Relaxed structures from a DFT study of an interstitial N2 molecule in amorphous In-Ga oxide (In:Ga = 2:1)

They can include metastable forms and reference structures, such as a clean host or a free molecule. Learned potentials proposed many of the starting structures, and made any amorphous part.

A periodic cell (Ga24In48N2O108), relaxed in r2SCAN:
182
Lattice="13.2072 0 0 0 13.2072 0 0 0 13.2072" pbc="T T T"
Ga 12.625 7.66 0.004
O 4.398 11.974 0.02
O 12.918 0.821 0.09
Ga 1.505 0.347 0.32
O 4.83 7.71 0.252
O 0.726 8.957 0.32
O 12.933 3.805 0.401
In 5.473 5.719 0.411
O 9.781 11.414 0.35
In 1.647 5.11 0.489
O 3.821 4.229 0.664
Ga 11.38 4.742 0.809
In 11.263 12.84 0.937
O 6.563 9.887 0.952
O 9.95 1.214 1.065
In 7.873 11.5 1.163
In 7.112 2.826 1.355
O 12.074 6.4 1.39
Ga 3.549 11.273 1.415
O 2.296 6.877 1.487
O 1.797 12.003 1.467
In 0.163 10.547 1.627
O 5.296 1.762 1.74
O 6.829 4.843 1.683
O 8.791 7.451 1.773
O 3.517 9.482 1.82
O 1.749 1.406 1.979
In 13.132 2.68 2.316
In 3.411 2.896 2.262
In 5.517 8.845 2.296
O 1.503 4.115 2.371
O 11.161 3.861 2.459
O 11.991 11.706 2.538
O 7.242 12.804 2.678
Ga 9.316 8.864 2.849
O 8.861 10.565 2.841
O 11.945 1.195 3.043
O 5.735 6.952 3.023
O 3.997 12.154 3.044
In 9.985 1.921 3.075
In 7.76 6.145 3.059
Ga 11.573 6.768 3.072
Ga 2.371 0.061 3.178
O 8.073 2.685 3.179
In 2.407 8.247 3.194
O 0.656 9.284 3.166
O 11.087 8.524 3.263
In 5.612 0.584 3.476
O 3.568 1.377 3.9
O 3.722 4.152 3.954
O 6.168 9.896 4.016
O 10.08 5.972 4.053
In 1.502 5.205 4.154
O 12.802 6.193 4.295
In 8.192 11.87 4.317
O 8.413 8.068 4.39
O 1.099 12.738 4.38
In 12.072 12.771 4.37
O 9.76 0.068 4.464
O 2.915 6.739 4.547
O 0.003 3.447 4.592
In 4.863 5.846 4.559
In 12.528 9.272 4.707
O 3.301 9.545 4.688
In 11.351 4.41 4.854
O 7.04 5.248 4.865
In 4.702 11.11 4.937
O 5.961 2.087 5.02
O 9.953 2.888 5.213
In 7.797 3.186 5.242
O 6.358 12.641 5.238
Ga 9.814 7.301 5.367
Ga 7.06 9.061 5.41
O 11.64 10.965 5.371
In 3.994 2.781 5.565
O 0.839 8.34 5.893
O 8.322 10.383 5.957
O 11.228 8.202 6.072
In 1.858 0.109 6.184
O 2.087 2.175 6.24
O 6.292 7.596 6.248
Ga 2.503 9.04 6.225
O 3.787 12.621 6.167
O 12.044 0.536 6.278
Ga 0.665 3.302 6.302
O 1.353 5.069 6.338
In 9.959 0.83 6.437
O 4.486 4.831 6.444
Ga 6.211 0.843 6.547
Ga 7.269 5.986 6.71
O 7.968 1.505 6.848
O 9.008 6.562 6.818
O 5.551 10.286 6.806
O 11.674 5.286 6.886
In 12.93 6.977 6.97
In 10.507 10.371 6.989
O 7.525 4.093 7.201
O 2.176 10.532 7.272
O 4.927 2.092 7.431
In 2.906 5.98 7.401
O 3.562 8.008 7.443
O 12.745 2.925 7.692
O 9.5 12.149 7.665
In 7.458 11.305 7.78
In 4.088 11.511 7.928
O 6.026 12.842 8.046
O 1.013 12.962 8.009
O 12.392 10.158 8.098
In 5.527 4.139 8.239
In 5.591 8.447 8.234
In 12.496 0.956 8.329
Ga 0.68 11.173 8.289
O 10.322 1.562 8.456
Ga 11.826 4.308 8.48
O 6.532 6.15 8.453
O 1.354 7.068 8.508
O 10.042 8.995 8.526
In 9.947 6.795 8.618
In 8.551 2.784 8.684
O 7.339 9.431 8.679
N 2.061 2.837 8.812
N 1.878 3.916 8.85
O 11.953 7.231 8.921
O 3.954 5.34 9.072
O 10.114 4.537 9.198
In 2.491 8.786 9.319
O 4.239 9.944 9.336
In 5.106 1.114 9.372
O 6.507 2.751 9.529
Ga 11.758 9.145 9.55
O 3.485 12.741 9.588
O 12.028 12.669 9.705
O 1.423 10.482 9.794
In 9.909 13.03 9.808
O 12.767 4.731 10.014
O 8.28 11.747 10.061
In 8.748 9.521 10.171
O 3.777 2.356 10.446
In 0.397 6.639 10.358
O 9.02 7.147 10.43
O 5.496 7.65 10.404
O 0.268 1.618 10.487
In 7.119 6.215 10.494
O 8.608 1.58 10.641
Ga 4.118 6.373 10.572
In 2.285 0.891 10.686
O 10.704 10.233 10.716
O 8.076 4.376 10.775
O 12.972 8.623 10.913
O 2.616 7.364 10.994
O 5.596 13.183 11.024
In 4.173 11.263 11.136
Ga 9.895 4.444 11.155
O 6.123 10.533 11.315
Ga 12.586 0.154 11.433
Ga 7.238 2.758 11.358
Ga 7.076 12.13 11.384
In 13.144 3.374 11.572
O 4.897 5.101 11.631
O 10.94 3.044 11.712
In 0.757 10.393 11.74
O 1.157 12.572 11.736
O 10.721 0.22 11.808
O 2.002 4 11.922
Ga 3.868 3.453 11.996
O 2.814 10.031 12.135
O 8.49 9.221 12.206
Ga 9.756 1.71 12.444
O 5.706 2.656 12.435
O 0.323 6.286 12.407
In 6.361 8.777 12.36
Ga 10.68 10.218 12.55
O 7.172 6.72 12.561
O 2.984 1.199 12.739
O 10.274 5.474 12.682
O 8.328 2.831 12.93
In 9.203 7.321 12.863
O 12.365 11.112 12.948
In 5.182 0.67 13.037
O 7.261 12.961 13
O 10.989 8.474 13.147
In 2.797 8.234 13.155

A periodic cell (Ga24In48N2O108), relaxed in HSE06:
182
Lattice="13.2072 0 0 0 13.2072 0 0 0 13.2072" pbc="T T T"
O 4.402 11.967 0.034
O 12.905 0.795 0.116
O 4.834 7.709 0.232
Ga 1.485 0.328 0.336
O 0.724 8.96 0.325
O 12.947 3.81 0.392
In 5.471 5.723 0.38
O 9.769 11.384 0.358
In 1.658 5.114 0.493
O 3.834 4.217 0.668
Ga 11.395 4.748 0.793
In 11.246 12.805 0.913
O 6.601 9.84 0.969
O 9.991 1.212 1.099
In 7.864 11.483 1.173
In 7.096 2.842 1.359
O 12.077 6.403 1.382
Ga 3.54 11.277 1.427
O 2.298 6.892 1.45
O 1.787 11.99 1.472
In 0.155 10.543 1.633
O 5.303 1.754 1.734
O 6.814 4.859 1.665
O 8.794 7.44 1.785
O 3.534 9.482 1.824
O 1.746 1.403 1.986
In 13.129 2.684 2.308
In 3.408 2.887 2.253
In 5.516 8.852 2.309
O 11.178 3.865 2.437
O 1.502 4.115 2.372
O 12.01 11.74 2.528
O 7.207 12.768 2.684
Ga 9.324 8.855 2.856
O 8.841 10.549 2.855
O 5.736 6.97 3.048
O 11.958 1.245 3.121
In 9.998 1.935 3.086
In 7.736 6.154 3.05
Ga 11.578 6.758 3.066
O 3.978 12.15 3.058
Ga 2.365 0.067 3.19
O 8.082 2.696 3.161
In 2.399 8.254 3.174
O 0.654 9.295 3.176
O 11.093 8.514 3.261
In 5.599 0.577 3.472
O 3.573 1.375 3.893
O 3.736 4.125 3.939
O 6.144 9.874 4.04
O 10.105 5.963 4.058
In 1.482 5.204 4.152
O 12.813 6.198 4.279
In 8.178 11.875 4.312
O 8.437 8.061 4.4
O 1.097 12.761 4.399
In 12.069 12.772 4.37
O 9.735 0.068 4.458
In 4.841 5.814 4.52
O 2.909 6.723 4.476
O 0.01 3.479 4.617
In 12.526 9.255 4.714
O 3.293 9.538 4.689
In 11.357 4.407 4.863
O 7.036 5.266 4.857
O 5.96 2.086 5.008
In 4.693 11.1 4.958
O 9.943 2.906 5.192
In 7.791 3.189 5.218
O 6.334 12.644 5.233
Ga 9.833 7.281 5.37
Ga 7.094 9.056 5.399
O 11.637 10.951 5.36
In 4 2.782 5.555
O 0.837 8.339 5.905
O 8.302 10.408 5.949
O 11.245 8.181 6.067
In 1.868 0.132 6.188
O 2.094 2.187 6.23
Ga 2.506 9.029 6.225
O 3.762 12.597 6.184
O 11.993 0.515 6.273
Ga 0.68 3.325 6.319
O 1.388 5.078 6.34
O 6.359 7.639 6.317
In 9.927 0.821 6.422
O 4.49 4.842 6.421
Ga 6.203 0.848 6.54
Ga 7.285 5.988 6.712
O 7.956 1.504 6.826
O 9.037 6.532 6.82
O 5.519 10.316 6.837
O 11.721 5.27 6.888
In 12.937 6.979 6.98
In 10.516 10.411 7
O 7.536 4.077 7.167
O 2.191 10.499 7.299
O 4.925 2.096 7.423
In 2.921 5.982 7.41
O 3.57 8 7.44
O 12.763 2.914 7.707
O 9.475 12.156 7.661
In 7.448 11.325 7.768
In 4.08 11.519 7.95
O 0.977 12.944 7.974
O 6.023 12.859 8.047
O 12.378 10.194 8.111
In 5.537 4.139 8.211
In 5.594 8.496 8.234
In 12.464 0.941 8.287
Ga 0.699 11.156 8.277
O 10.299 1.581 8.416
Ga 11.833 4.301 8.487
O 6.556 6.084 8.453
O 1.361 7.07 8.514
O 10.044 9.014 8.506
In 9.959 6.813 8.611
In 8.533 2.782 8.652
O 7.329 9.486 8.702
N 2.073 2.81 8.808
N 1.895 3.882 8.855
O 11.954 7.247 8.911
O 3.962 5.323 9.058
O 10.127 4.545 9.208
In 2.494 8.789 9.315
In 5.104 1.124 9.381
O 4.227 9.949 9.351
O 6.498 2.764 9.516
Ga 11.761 9.152 9.546
O 3.479 12.733 9.612
O 11.974 12.749 9.716
O 1.397 10.457 9.796
In 9.873 13.1 9.825
O 12.784 4.743 10.009
O 8.299 11.766 10.091
In 8.762 9.538 10.158
In 0.395 6.654 10.355
O 9.018 7.157 10.396
O 5.516 7.636 10.358
O 0.294 1.636 10.534
O 3.768 2.328 10.471
In 7.141 6.221 10.473
Ga 4.134 6.375 10.544
O 8.617 1.621 10.587
In 2.285 0.871 10.726
O 10.708 10.209 10.721
O 8.074 4.386 10.808
O 12.966 8.62 10.915
O 2.643 7.375 10.976
O 5.599 13.18 11.021
Ga 9.895 4.441 11.149
In 4.171 11.253 11.154
Ga 7.245 2.756 11.346
O 6.107 10.522 11.341
Ga 12.574 0.194 11.437
Ga 7.066 12.113 11.389
In 13.173 3.405 11.567
O 4.882 5.109 11.629
O 10.949 3.064 11.74
In 0.743 10.391 11.743
O 1.114 12.562 11.734
O 10.705 0.243 11.835
O 2.017 4.005 11.943
Ga 3.879 3.463 11.99
O 2.796 10.04 12.139
O 8.496 9.198 12.181
O 5.707 2.644 12.419
O 0.334 6.29 12.396
In 6.379 8.771 12.368
Ga 9.796 1.739 12.5
O 7.174 6.726 12.539
Ga 10.67 10.191 12.551
O 10.265 5.473 12.68
O 2.972 1.149 12.757
O 8.308 2.771 12.937
In 9.2 7.313 12.87
In 5.184 0.662 13.032
O 12.351 11.078 12.964
O 7.239 12.924 13.011
In 2.805 8.24 13.135
O 10.985 8.45 13.138
Ga 12.633 7.66 13.206
